Relaxed structures from a DFT study of interstitial Cu at the Σ13 (510)[001] symmetric tilt grain boundary in diamond-cubic Si

They can include metastable forms and reference structures, such as a clean host or a free molecule. Learned potentials proposed many of the starting structures, and made any amorphous part.

A periodic cell (CuSi216, charge +1), relaxed in r2SCAN:
217
Lattice="16.3327 0 0 0 16.3327 0 0 0 16.3327" pbc="T T T"
Si 8.152 0.012 0.001
Si 0.008 8.155 0.001
Si 4.08 1.362 1.356
Si 9.524 1.366 1.355
Si 14.968 1.366 1.356
Si 1.358 4.084 1.356
Si 6.802 4.084 1.356
Si 12.246 4.084 1.356
Si 4.08 6.806 1.356
Si 9.524 6.802 1.356
Si 14.969 6.802 1.355
Si 1.362 9.528 1.355
Si 6.798 9.528 1.356
Si 12.247 9.508 1.355
Cu 12.248 12.25 1.354
Si 14.988 12.25 1.355
Si 4.08 12.25 1.356
Si 9.505 12.25 1.356
Si 1.362 14.972 1.356
Si 6.798 14.972 1.355
Si 12.246 14.992 1.356
Si 0.008 0.012 2.71
Si 5.44 0.002 2.719
Si 10.876 0.004 2.726
Si 2.721 2.725 2.716
Si 8.162 2.724 2.718
Si 13.608 2.725 2.717
Si 5.439 5.443 2.716
Si 10.885 5.442 2.717
Si 16.331 5.444 2.719
Si 2.72 8.166 2.718
Si 8.152 8.156 2.711
Si 13.617 8.163 2.726
Si 0.001 10.88 2.726
Si 5.439 10.889 2.717
Si 2.721 13.611 2.717
Si 8.159 13.62 2.726
Si 10.846 10.85 2.756
Si 13.647 13.651 2.756
Si 1.363 1.367 4.081
Si 6.8 1.363 4.078
Si 12.247 1.366 4.078
Si 4.08 4.084 4.079
Si 9.523 4.084 4.079
Si 14.969 4.084 4.079
Si 1.36 6.804 4.078
Si 6.797 6.8 4.081
Si 12.246 6.802 4.078
Si 4.08 9.527 4.079
Si 9.488 9.492 4.114
Si 14.975 9.522 4.084
Si 6.798 12.25 4.078
Si 1.362 12.25 4.078
Si 12.246 12.25 4.097
Si 4.08 14.973 4.079
Si 9.518 14.978 4.084
Si 15.005 15.008 4.114
Si 2.721 0.002 5.44
Si 8.158 0.006 5.444
Si 5.44 2.723 5.44
Si 10.884 2.724 5.44
Si 16.331 2.725 5.44
Si 2.72 5.444 5.44
Si 8.162 5.443 5.44
Si 13.609 5.444 5.44
Si 0.002 8.162 5.444
Si 5.439 8.166 5.44
Si 2.72 10.887 5.44
Si 13.616 10.88 5.443
Si 5.44 13.613 5.44
Si 10.876 13.62 5.443
Si 13.601 0.012 5.45
Si 10.892 8.156 5.45
Si 8.152 10.895 5.45
Si 0.008 13.605 5.45
Si 4.08 1.363 6.801
Si 9.524 1.363 6.802
Si 14.972 1.367 6.805
Si 1.359 4.084 6.801
Si 6.801 4.083 6.801
Si 12.246 4.084 6.8
Si 4.079 6.805 6.801
Si 9.521 6.8 6.805
Si 14.969 6.804 6.802
Si 1.36 9.528 6.802
Si 6.797 9.524 6.805
Si 12.246 9.528 6.804
Si 9.524 12.25 6.804
Si 4.08 12.25 6.8
Si 14.968 12.25 6.804
Si 1.363 14.976 6.805
Si 6.8 14.973 6.802
Si 12.247 14.972 6.804
Si 5.44 0.001 8.162
Si 10.884 0.002 8.162
Si 16.331 0.002 8.163
Si 2.719 2.723 8.161
Si 8.162 2.724 8.162
Si 13.607 2.725 8.163
Si 5.441 5.444 8.161
Si 10.886 5.443 8.163
Si 16.331 5.444 8.162
Si 2.72 8.166 8.162
Si 8.162 8.166 8.163
Si 13.609 8.166 8.162
Si 5.439 10.889 8.163
Si 10.885 10.889 8.163
Si 16.331 10.887 8.162
Si 2.721 13.611 8.163
Si 8.162 13.613 8.162
Si 13.608 13.611 8.163
Si 1.359 1.363 9.523
Si 6.801 1.363 9.521
Si 12.246 1.362 9.522
Si 4.08 4.084 9.522
Si 9.523 4.084 9.522
Si 14.97 4.084 9.522
Si 1.359 6.805 9.521
Si 6.801 6.805 9.523
Si 12.246 6.806 9.522
Si 4.08 9.527 9.522
Si 9.523 9.527 9.522
Si 14.969 9.527 9.522
Si 6.802 12.25 9.522
Si 1.358 12.25 9.522
Si 12.246 12.25 9.522
Si 4.08 14.973 9.522
Si 9.523 14.973 9.522
Si 14.969 14.973 9.522
Si 2.72 0.001 10.882
Si 8.162 0.002 10.881
Si 13.609 0.002 10.882
Si 5.441 2.723 10.883
Si 10.886 2.725 10.881
Si 16.331 2.723 10.882
Si 2.719 5.444 10.883
Si 8.162 5.444 10.882
Si 13.607 5.443 10.881
Si 5.44 8.166 10.882
Si 10.883 8.166 10.882
Si 16.331 8.166 10.881
Si 2.721 10.889 10.881
Si 8.162 10.887 10.882
Si 13.608 10.889 10.881
Si 5.439 13.611 10.881
Si 10.885 13.611 10.881
Si 16.331 13.613 10.882
Si 4.079 1.363 12.243
Si 9.521 1.367 12.239
Si 14.969 1.363 12.242
Si 1.359 4.083 12.243
Si 6.801 4.084 12.243
Si 12.246 4.084 12.244
Si 4.081 6.805 12.243
Si 9.524 6.804 12.242
Si 14.972 6.8 12.239
Si 1.363 9.524 12.239
Si 6.8 9.528 12.242
Si 12.247 9.528 12.24
Si 4.08 12.25 12.244
Si 14.968 12.25 12.24
Si 9.524 12.251 12.24
Si 1.36 14.973 12.242
Si 6.797 14.976 12.239
Si 12.246 14.972 12.24
Si 0.002 0.006 13.6
Si 5.439 0.002 13.604
Si 10.892 0.012 13.594
Si 2.72 2.723 13.604
Si 8.162 2.725 13.604
Si 13.609 2.724 13.604
Si 5.44 5.444 13.604
Si 10.883 5.444 13.604
Si 16.331 5.443 13.604
Si 2.721 8.166 13.604
Si 8.158 8.162 13.6
Si 13.601 8.155 13.594
Si 0.008 10.895 13.594
Si 5.44 10.887 13.604
Si 10.876 10.88 13.601
Si 2.72 13.613 13.604
Si 8.152 13.605 13.594
Si 13.617 13.62 13.601
Si 15.005 9.491 14.93
Si 12.246 12.25 14.947
Si 9.488 15.009 14.93
Si 1.36 1.363 14.966
Si 6.797 1.367 14.963
Si 12.246 1.366 14.966
Si 4.08 4.084 14.965
Si 9.523 4.084 14.965
Si 14.969 4.084 14.965
Si 1.363 6.8 14.963
Si 6.8 6.804 14.966
Si 12.247 6.802 14.966
Si 4.08 9.527 14.965
Si 9.518 9.522 14.96
Si 1.362 12.25 14.966
Si 6.798 12.251 14.966
Si 4.08 14.973 14.965
Si 14.975 14.978 14.96
Si 2.72 0.002 16.326
Si 13.616 0.004 16.318
Si 5.439 2.725 16.328
Si 10.885 2.725 16.327
Si 16.331 2.724 16.326
Si 2.721 5.443 16.328
Si 8.162 5.444 16.326
Si 13.608 5.442 16.327
Si 5.44 8.166 16.326
Si 10.876 8.163 16.318
Si 13.647 10.849 16.287
Si 2.721 10.889 16.327
Si 8.159 10.88 16.318
Si 0.001 13.62 16.318
Si 5.439 13.611 16.327
Si 10.846 13.651 16.288

A periodic cell (CuSi216, charge +1), relaxed in r2SCAN:
217
Lattice="16.3327 0 0 0 16.3327 0 0 0 16.3327" pbc="T T T"
Si 13.604 0.001 -0.001
Si 16.322 2.723 -0.001
Si 13.603 5.449 -0.001
Si 16.322 8.17 -0.001
Si 2.712 10.893 -0.001
Si 8.159 10.892 -0.001
Si 13.602 10.892 -0.001
Si 5.433 13.612 -0.001
Si 10.881 13.611 -0.001
Si 16.323 13.612 -0.001
Si 9.554 1.327 1.325
Si 6.796 4.085 1.341
Si 4.038 6.844 1.325
Si 4.068 1.357 1.355
Si 14.963 1.363 1.36
Si 1.348 4.086 1.361
Si 12.245 4.085 1.361
Si 9.524 6.814 1.355
Si 14.963 6.809 1.36
Si 1.347 9.535 1.357
Si 6.796 9.534 1.361
Si 12.242 9.532 1.36
Si 4.073 12.252 1.36
Si 9.519 12.252 1.36
Si 14.963 12.252 1.36
Si 1.35 14.972 1.36
Si 6.796 14.97 1.361
Si 12.246 14.969 1.357
Si 5.426 -0.002 2.713
Si 16.322 0.001 2.72
Si 2.709 2.716 2.713
Si 8.197 2.685 2.683
Si 13.604 2.724 2.722
Si 16.321 5.447 2.722
Si 5.396 5.486 2.683
Si 10.883 5.456 2.713
Si 2.702 8.18 2.728
Si 8.166 8.173 2.713
Si 13.603 8.17 2.72
Si 5.435 10.893 2.722
Si 10.881 10.892 2.72
Si 16.322 10.893 2.722
Si 2.712 13.612 2.72
Si 8.157 13.611 2.722
Si 13.604 13.611 2.722
Si 10.891 16.324 2.728
Si 6.795 1.344 4.083
Si 1.348 1.363 4.083
Si 12.244 1.364 4.082
Si 4.054 4.085 4.084
Cu 6.795 4.087 4.082
Si 9.537 4.086 4.083
Si 14.963 4.086 4.083
Si 1.348 6.808 4.083
Si 6.797 6.828 4.084
Si 12.245 6.808 4.083
Si 4.074 9.534 4.083
Si 9.518 9.534 4.084
Si 14.963 9.53 4.083
Si 1.352 12.252 4.083
Si 6.796 12.252 4.083
Si 12.241 12.252 4.083
Si 4.074 14.97 4.083
Si 9.518 14.97 4.082
Si 14.963 14.974 4.083
Si 13.602 0.001 5.446
Si 16.321 2.724 5.444
Si 13.604 5.447 5.444
Si 10.891 8.18 5.438
Si 16.322 8.17 5.446
Si 2.712 10.892 5.446
Si 8.158 10.893 5.444
Si 13.604 10.893 5.444
Si 5.435 13.611 5.444
Si 10.88 13.612 5.446
Si 16.322 13.611 5.444
Si 2.702 16.324 5.438
Si 8.166 -0.001 5.453
Si 5.395 2.685 5.484
Si 10.883 2.716 5.453
Si 2.709 5.456 5.453
Si 8.197 5.487 5.484
Si 5.426 8.173 5.453
Si 4.038 1.327 6.842
Si 9.524 1.358 6.811
Si 14.963 1.363 6.806
Si 1.348 4.085 6.805
Si 6.796 4.086 6.824
Si 12.244 4.086 6.805
Si 4.068 6.814 6.811
Si 9.555 6.844 6.842
Si 14.963 6.809 6.806
Si 1.35 9.532 6.805
Si 6.797 9.534 6.805
Si 12.246 9.536 6.809
Si 4.073 12.252 6.806
Si 9.519 12.252 6.806
Si 14.963 12.252 6.806
Si 1.346 14.969 6.809
Si 6.796 14.97 6.805
Si 12.242 14.973 6.805
Si 16.321 0.001 8.167
Si 2.701 2.731 8.178
Si 8.166 2.716 8.17
Si 13.602 2.723 8.167
Si 10.891 5.441 8.178
Si 16.323 5.448 8.168
Si 5.426 5.456 8.17
Si 2.708 8.174 8.171
Si 8.151 8.18 8.178
Si 13.604 8.17 8.168
Si 5.434 10.892 8.168
Si 10.881 10.893 8.167
Si 16.323 10.892 8.167
Si 2.712 13.611 8.168
Si 8.159 13.612 8.167
Si 13.602 13.613 8.167
Si 5.441 16.324 8.178
Si 10.884 16.33 8.171
Si 1.346 1.36 9.533
Si 6.796 1.364 9.531
Si 12.242 1.363 9.529
Si 4.074 4.085 9.532
Si 9.518 4.086 9.531
Si 14.963 4.086 9.527
Si 1.35 6.808 9.529
Si 6.797 6.808 9.532
Si 12.246 6.812 9.533
Si 4.074 9.532 9.529
Si 9.522 9.536 9.533
Si 14.963 9.531 9.528
Si 1.351 12.251 9.528
Si 6.796 12.252 9.527
Si 12.242 12.253 9.528
Si 4.07 14.969 9.533
Si 9.519 14.973 9.529
Si 14.962 14.973 9.528
Si 2.712 0.001 10.89
Si 8.159 0.001 10.889
Si 13.602 0.002 10.889
Si 5.435 2.724 10.891
Si 10.88 2.723 10.889
Si 16.321 2.725 10.89
Si 2.712 5.449 10.889
Si 8.157 5.447 10.891
Si 13.604 5.446 10.891
Si 5.433 8.17 10.889
Si 10.881 8.17 10.891
Si 16.323 8.17 10.889
Si 2.712 10.892 10.889
Si 8.157 10.893 10.89
Si 13.602 10.892 10.889
Si 5.436 13.611 10.891
Si 10.88 13.613 10.889
Si 16.323 13.613 10.889
Si 4.073 1.363 12.249
Si 9.519 1.363 12.249
Si 14.962 1.362 12.249
Si 1.352 4.086 12.249
Si 6.796 4.086 12.249
Si 12.241 4.086 12.249
Si 4.073 6.809 12.25
Si 9.519 6.809 12.249
Si 14.963 6.809 12.25
Si 1.351 9.531 12.249
Si 6.796 9.53 12.249
Si 12.242 9.531 12.25
Si 4.073 12.252 12.25
Si 9.52 12.252 12.249
Si 14.963 12.252 12.249
Si 1.351 14.973 12.25
Si 6.796 14.974 12.249
Si 12.242 14.973 12.249
Si 5.434 0.001 13.609
Si 10.881 0.001 13.608
Si 16.323 0.002 13.61
Si 2.712 2.723 13.609
Si 8.158 2.724 13.608
Si 13.604 2.725 13.608
Si 5.435 5.447 13.608
Si 10.881 5.448 13.609
Si 16.322 5.446 13.609
Si 2.712 8.17 13.608
Si 8.159 8.17 13.609
Si 13.602 8.17 13.61
Si 5.436 10.893 13.609
Si 10.88 10.892 13.61
Si 16.323 10.891 13.61
Si 2.712 13.612 13.61
Si 8.157 13.611 13.608
Si 13.602 13.613 13.61
Si 1.35 1.363 14.97
Si 6.797 1.364 14.967
Si 12.246 1.36 14.966
Si 4.074 4.086 14.967
Si 9.518 4.085 14.967
Si 14.963 4.086 14.971
Si 1.347 6.812 14.966
Si 6.796 6.808 14.967
Si 12.242 6.808 14.97
Si 4.07 9.535 14.966
Si 9.519 9.532 14.97
Si 14.962 9.531 14.97
Si 1.351 12.253 14.97
Si 6.796 12.252 14.971
Si 12.242 12.252 14.97
Si 4.074 14.972 14.97
Si 9.522 14.969 14.966
Si 14.963 14.973 14.97
Si 5.426 2.716 16.329
Si 10.891 2.731 16.321
Si 2.702 5.441 16.322
Si 8.166 5.456 16.329
Si 5.441 8.18 16.322
Si 10.885 8.174 16.327
Si 2.708 16.33 16.327
Si 8.151 16.324 16.321

A periodic cell (CuSi232, charge +1), relaxed in r2SCAN:
233
Lattice="10.8885 0 0 5.4442 13.8801 0 0 0 31.4618" pbc="T T T"
Si 5.046 6.421 0.212
Si 10.49 6.42 0.214
Si 5.804 10.141 0.279
Si 11.249 10.14 0.278
Si 4.029 8.533 0.513
Si 9.473 8.533 0.506
Si 3.293 4.961 0.933
Si 8.738 4.958 0.938
Si 5.909 2.291 1.007
Si 11.353 2.29 1.007
Si 6.971 6.299 1.73
Si 12.416 6.3 1.734
Si 8.005 12.912 1.988
Si 13.45 12.908 1.985
Si 6.309 11.192 2.304
Si 11.753 11.188 2.305
Si 4.545 3.692 2.405
Si 9.993 3.689 2.409
Si 8.402 8.024 2.594
Si 13.848 8.021 2.605
Si 1.582 1.038 2.743
Si 7.029 1.034 2.739
Si 9.877 12.276 3.316
Si 15.32 12.276 3.316
Si 5.806 5.304 3.479
Si 11.256 5.3 3.484
Si 3.055 2.571 3.843
Si 8.501 2.567 3.843
Si 7.234 9.665 3.826
Si 12.68 9.668 3.832
Si 4.374 6.987 4.29
Si 9.825 6.994 4.272
Si 0.258 0.053 4.407
Si 5.707 0.05 4.404
Si 1.777 4.23 4.979
Si 7.199 4.211 4.97
Si 8.609 11.17 4.973
Si 14.05 11.18 4.978
Si 5.787 8.581 5.361
Si 11.237 8.575 5.365
Si 4.395 1.602 5.519
Si 9.814 1.584 5.535
Si 8.484 5.931 5.903
Si 7.144 12.794 5.932
Si 12.593 12.808 5.942
Si 3.087 5.904 5.959
Si 11.234 3.184 6.54
Si 5.794 3.192 6.57
Si 4.497 10.136 6.57
Si 9.945 10.13 6.57
Si 7.126 7.505 7.006
Si 12.586 7.492 7
Si 3.088 0.445 7.061
Si 8.487 0.487 7.104
Si 9.817 4.886 7.51
Si 4.432 4.846 7.561
Si 5.826 11.768 7.611
Si 11.273 11.763 7.607
Si 1.763 2.032 8.136
Si 8.547 9.053 8.119
Si 13.991 9.052 8.119
Si 7.156 2.093 8.159
Si 5.77 6.445 8.626
Si 11.204 6.461 8.621
Si 9.869 13.32 8.727
Si 15.298 13.327 8.721
Cu 11.251 3.744 9.033
Si 3.087 3.743 9.164
Si 8.499 3.76 9.16
Si 7.225 10.691 9.159
Si 12.669 10.688 9.159
Si 5.803 1.045 9.765
Si 11.258 1.025 9.773
Si 4.441 8.019 9.777
Si 9.864 8.014 9.794
Si 7.102 5.356 10.203
Si 12.571 5.384 10.23
Si 8.515 12.247 10.363
Si 13.959 12.246 10.365
Si 11.327 9.645 10.749
Si 4.489 2.714 10.76
Si 9.915 2.709 10.797
Si 5.888 9.648 10.752
Si 3.011 6.924 11.343
Si 8.42 6.894 11.328
Si 7.102 13.835 11.449
Si 12.525 13.826 11.431
Si 5.777 4.372 11.883
Si 11.223 4.383 11.918
Si 4.512 11.155 11.899
Si 9.953 11.153 11.899
Si 3.091 1.636 12.252
Si 8.502 1.618 12.271
Si 7.151 8.55 12.417
Si 12.59 8.557 12.419
Si 4.311 5.899 12.999
Si 9.738 5.917 12.999
Si 5.683 12.796 13.128
Si 11.121 12.797 13.128
Si 1.834 3.245 13.332
Si 7.264 3.26 13.327
Si 9.027 9.636 13.428
Si 14.474 9.636 13.427
Si 5.282 7.913 13.746
Si 10.723 7.918 13.752
Si 4.248 0.639 14.004
Si 9.698 0.635 14.004
Si 3.187 4.65 14.733
Si 8.629 4.653 14.732
Si 6.015 1.981 14.796
Si 11.458 1.984 14.799
Si 6.748 12.288 15.222
Si 12.192 12.287 15.218
Si 2.322 0.52 15.522
Si 7.766 0.518 15.52
Si 8.525 10.683 15.455
Si 13.968 10.681 15.455
Si 5.088 3.74 16.028
Si 10.53 3.742 16.027
Si 5.838 7.462 15.96
Si 11.284 7.462 15.962
Si 6.858 5.352 16.262
Si 12.303 5.352 16.26
Si 7.593 8.922 16.678
Si 13.038 8.922 16.68
Si 4.978 11.591 16.754
Si 10.424 11.592 16.754
Si 3.914 7.583 17.478
Si 9.358 7.583 17.478
Si 2.882 0.972 17.734
Si 8.327 0.972 17.732
Si 4.578 2.69 18.052
Si 10.022 2.692 18.051
Si 6.341 10.19 18.153
Si 11.785 10.191 18.153
Si 2.483 5.862 18.353
Si 7.927 5.863 18.354
Si 9.303 12.846 18.488
Si 14.747 12.846 18.488
Si 1.01 1.605 19.06
Si 6.454 1.604 19.06
Si 5.074 8.581 19.228
Si 10.518 8.581 19.228
Si 3.652 4.215 19.574
Si 9.096 4.215 19.574
Si 7.831 11.313 19.588
Si 13.275 11.313 19.589
Si 6.512 6.902 20.036
Si 11.956 6.902 20.035
Si 10.63 13.828 20.152
Si 16.074 13.828 20.152
Si 2.281 2.703 20.72
Si 7.725 2.702 20.72
Si 9.119 9.662 20.722
Si 14.563 9.662 20.722
Si 5.095 5.309 21.105
Si 10.54 5.309 21.105
Si 6.504 12.284 21.273
Si 11.948 12.284 21.274
Si 3.734 1.07 21.683
Si 9.178 1.07 21.683
Si 7.805 7.984 21.7
Si 13.249 7.984 21.7
Si 6.385 3.75 22.307
Si 11.829 3.75 22.307
Si 5.093 10.691 22.302
Si 10.538 10.691 22.303
Si 3.749 6.39 22.741
Si 9.193 6.39 22.741
Si 7.84 13.386 22.838
Si 13.284 13.387 22.838
Si 5.063 2.111 23.343
Si 10.507 2.112 23.343
Si 6.453 9.04 23.301
Si 11.897 9.04 23.301
Si 2.341 4.83 23.853
Si 7.785 4.83 23.852
Si 9.175 11.782 23.895
Si 14.619 11.782 23.895
Si 5.118 7.435 24.358
Si 10.562 7.435 24.358
Si 1.027 0.552 24.455
Si 6.471 0.552 24.455
Si 3.663 3.192 24.889
Si 9.107 3.192 24.889
Si 7.816 10.13 24.894
Si 13.26 10.13 24.893
Si 6.457 5.872 25.512
Si 11.901 5.872 25.513
Si 5.083 12.838 25.496
Si 10.528 12.838 25.496
Si 3.782 8.537 25.922
Si 9.227 8.538 25.922
Si 2.374 1.632 26.091
Si 7.818 1.632 26.091
Si 5.004 4.239 26.476
Si 10.448 4.239 26.477
Si 6.398 11.16 26.474
Si 11.842 11.16 26.474
Si 7.909 6.993 27.044
Si 13.353 6.993 27.044
Si 3.792 0.041 27.161
Si 9.236 0.041 27.161
Si 6.376 2.727 27.623
Si 11.82 2.727 27.622
Si 5.11 9.509 27.607
Si 10.554 9.509 27.608
Si 7.798 12.242 27.967
Si 13.242 12.241 27.968
Si 3.733 5.337 28.136
Si 9.178 5.337 28.137
Si 6.582 7.976 28.706
Si 12.027 7.976 28.708
Si 5.207 1.08 28.844
Si 10.651 1.08 28.844
Si 9.065 10.633 29.042
Si 14.509 10.632 29.042
Si 1.857 4.25 29.145
Si 7.302 4.25 29.146
Si 5.606 5.97 29.462
Si 11.051 5.969 29.463
Si 6.639 13.24 29.719
Si 12.083 13.24 29.718
Si 7.702 9.232 30.439
Si 13.148 9.23 30.442
Si 4.873 11.9 30.515
Si 10.317 11.9 30.517
Si 4.138 1.591 30.937
Si 9.582 1.59 30.938
Si 2.364 3.2 31.17
Si 7.809 3.2 31.171
Si 8.563 13.361 31.236
Si 14.008 13.36 31.235

A periodic cell (CuSi232, charge +1), relaxed in r2SCAN:
233
Lattice="10.8885 0 0 5.4442 13.8801 0 0 0 31.4618" pbc="T T T"
Si 5.044 6.417 0.209
Si 10.488 6.421 0.212
Si 5.804 10.141 0.277
Si 11.248 10.139 0.27
Si 4.032 8.531 0.502
Si 9.473 8.533 0.51
Si 3.292 4.958 0.936
Si 8.737 4.96 0.936
Si 5.908 2.29 1.006
Si 11.354 2.291 1.008
Si 6.968 6.299 1.728
Si 12.41 6.298 1.733
Si 8.005 12.911 1.988
Si 13.452 12.916 1.982
Si 6.304 11.194 2.302
Si 11.748 11.204 2.286
Si 4.545 3.687 2.407
Si 9.991 3.692 2.407
Si 8.391 8.028 2.599
Si 13.86 8.009 2.593
Si 1.584 1.038 2.744
Si 7.023 1.033 2.742
Si 9.876 12.277 3.321
Si 15.322 12.286 3.316
Si 5.805 5.305 3.478
Si 11.262 5.295 3.489
Si 3.059 2.565 3.846
Si 8.51 2.553 3.838
Si 7.224 9.668 3.828
Si 12.728 9.698 3.784
Si 4.369 6.981 4.297
Si 9.816 6.982 4.275
Si 0.262 0.057 4.412
Si 5.702 0.052 4.413
Si 1.768 4.212 4.982
Si 7.179 4.175 4.954
Si 8.596 11.174 4.973
Si 14.061 11.195 4.985
Si 11.284 8.616 5.303
Si 5.785 8.578 5.361
Si 4.378 1.591 5.536
Si 9.826 1.594 5.539
Si 8.478 5.856 5.936
Si 7.152 12.811 5.947
Si 12.593 12.814 5.949
Si 3.079 5.888 5.959
Si 5.784 3.181 6.575
Si 11.241 3.188 6.564
Si 4.497 10.13 6.574
Si 9.951 10.146 6.563
Cu 9.95 7.491 6.937
Si 7.112 7.486 7.008
Si 12.597 7.495 7.005
Si 3.045 0.492 7.105
Si 8.49 0.495 7.107
Si 4.43 4.841 7.568
Si 9.873 4.828 7.578
Si 5.815 11.776 7.604
Si 11.275 11.773 7.621
Si 13.987 9.063 8.131
Si 1.708 2.096 8.165
Si 7.155 2.099 8.166
Si 8.517 9.073 8.153
Si 5.763 6.439 8.64
Si 11.242 6.419 8.686
Si 9.858 13.332 8.726
Si 15.3 13.333 8.728
Si 3.082 3.735 9.162
Si 8.505 3.752 9.178
Si 7.198 10.723 9.18
Si 12.667 10.696 9.17
Si 5.808 1.04 9.771
Si 11.248 1.043 9.77
Si 4.427 8.01 9.786
Si 9.872 8.01 9.815
Si 7.097 5.341 10.206
Si 12.583 5.314 10.236
Si 8.52 12.259 10.373
Si 13.96 12.253 10.37
Si 9.932 2.719 10.75
Si 4.492 2.715 10.754
Si 5.879 9.638 10.759
Si 11.332 9.65 10.76
Si 2.986 6.896 11.332
Si 8.412 6.88 11.334
Si 7.091 13.843 11.441
Si 12.539 13.84 11.441
Si 5.774 4.368 11.891
Si 11.214 4.364 11.897
Si 4.511 11.157 11.903
Si 9.955 11.156 11.906
Si 3.088 1.639 12.247
Si 8.531 1.64 12.246
Si 7.153 8.546 12.42
Si 12.596 8.546 12.42
Si 4.307 5.903 12.994
Si 9.747 5.904 12.994
Si 5.682 12.802 13.127
Si 11.126 12.803 13.127
Si 1.826 3.247 13.327
Si 7.269 3.249 13.325
Si 9.029 9.632 13.43
Si 14.475 9.633 13.428
Si 5.28 7.911 13.748
Si 10.724 7.911 13.747
Si 4.246 0.641 13.999
Si 9.691 0.642 13.997
Si 8.628 4.649 14.728
Si 3.184 4.651 14.727
Si 6.014 1.981 14.796
Si 11.457 1.98 14.797
Si 6.748 12.289 15.219
Si 12.193 12.289 15.219
Si 2.323 0.52 15.519
Si 7.767 0.521 15.518
Si 8.524 10.683 15.455
Si 13.969 10.683 15.454
Si 5.085 3.74 16.024
Si 10.53 3.74 16.024
Si 5.84 7.461 15.96
Si 11.284 7.461 15.96
Si 6.858 5.35 16.257
Si 12.302 5.35 16.258
Si 7.593 8.922 16.678
Si 13.038 8.922 16.677
Si 4.98 11.592 16.752
Si 10.424 11.592 16.752
Si 3.914 7.582 17.476
Si 9.359 7.582 17.476
Si 2.882 0.971 17.731
Si 8.327 0.971 17.731
Si 4.578 2.691 18.049
Si 10.022 2.691 18.049
Si 6.341 10.19 18.151
Si 11.785 10.19 18.151
Si 2.483 5.862 18.35
Si 7.927 5.862 18.35
Si 9.303 12.846 18.486
Si 14.747 12.846 18.486
Si 1.01 1.605 19.058
Si 6.454 1.605 19.058
Si 5.075 8.581 19.226
Si 10.519 8.581 19.226
Si 3.652 4.215 19.572
Si 9.096 4.215 19.572
Si 7.831 11.313 19.587
Si 13.275 11.313 19.587
Si 6.513 6.901 20.033
Si 11.957 6.901 20.033
Si 10.63 13.828 20.15
Si 16.074 13.828 20.15
Si 2.281 2.702 20.717
Si 7.726 2.702 20.717
Si 9.12 9.662 20.72
Si 14.564 9.662 20.72
Si 5.096 5.309 21.103
Si 10.54 5.309 21.103
Si 6.504 12.284 21.272
Si 11.948 12.284 21.272
Si 3.734 1.069 21.681
Si 9.178 1.069 21.681
Si 7.805 7.984 21.698
Si 13.25 7.984 21.698
Si 6.385 3.75 22.305
Si 11.829 3.749 22.305
Si 5.094 10.691 22.3
Si 10.538 10.691 22.3
Si 3.749 6.389 22.739
Si 9.193 6.389 22.739
Si 7.84 13.386 22.836
Si 13.284 13.386 22.836
Si 5.063 2.111 23.341
Si 10.507 2.111 23.341
Si 6.453 9.04 23.299
Si 11.897 9.04 23.299
Si 2.341 4.829 23.85
Si 7.785 4.829 23.851
Si 9.175 11.781 23.893
Si 14.62 11.781 23.893
Si 5.118 7.434 24.356
Si 10.562 7.434 24.355
Si 1.027 0.551 24.453
Si 6.472 0.551 24.453
Si 3.663 3.191 24.887
Si 9.107 3.191 24.887
Si 7.816 10.13 24.892
Si 13.261 10.13 24.891
Si 6.457 5.871 25.511
Si 11.901 5.871 25.51
Si 5.084 12.837 25.494
Si 10.528 12.837 25.494
Si 3.783 8.537 25.92
Si 9.227 8.537 25.92
Si 2.375 1.632 26.089
Si 7.819 1.632 26.089
Si 5.004 4.238 26.474
Si 10.449 4.238 26.475
Si 6.398 11.159 26.472
Si 11.843 11.159 26.472
Si 7.909 6.992 27.042
Si 13.353 6.992 27.041
Si 3.792 0.04 27.159
Si 9.237 0.04 27.16
Si 6.376 2.726 27.62
Si 11.821 2.726 27.62
Si 5.11 9.508 27.605
Si 10.554 9.508 27.605
Si 7.798 12.241 27.966
Si 13.242 12.241 27.965
Si 3.733 5.335 28.134
Si 9.178 5.336 28.134
Si 6.582 7.974 28.706
Si 12.026 7.974 28.704
Si 5.206 1.079 28.842
Si 10.652 1.08 28.842
Si 9.064 10.631 29.039
Si 14.51 10.632 29.039
Si 1.857 4.249 29.144
Si 7.302 4.248 29.144
Si 5.606 5.967 29.459
Si 11.05 5.969 29.461
Si 6.639 13.239 29.718
Si 12.083 13.24 29.716
Si 7.702 9.231 30.439
Si 13.148 9.229 30.436
Si 4.873 11.9 30.514
Si 10.316 11.9 30.512
Si 4.138 1.59 30.937
Si 9.584 1.593 30.936
Si 2.364 3.199 31.169
Si 7.809 3.2 31.17
Si 8.564 13.36 31.236
Si 14.009 13.363 31.231
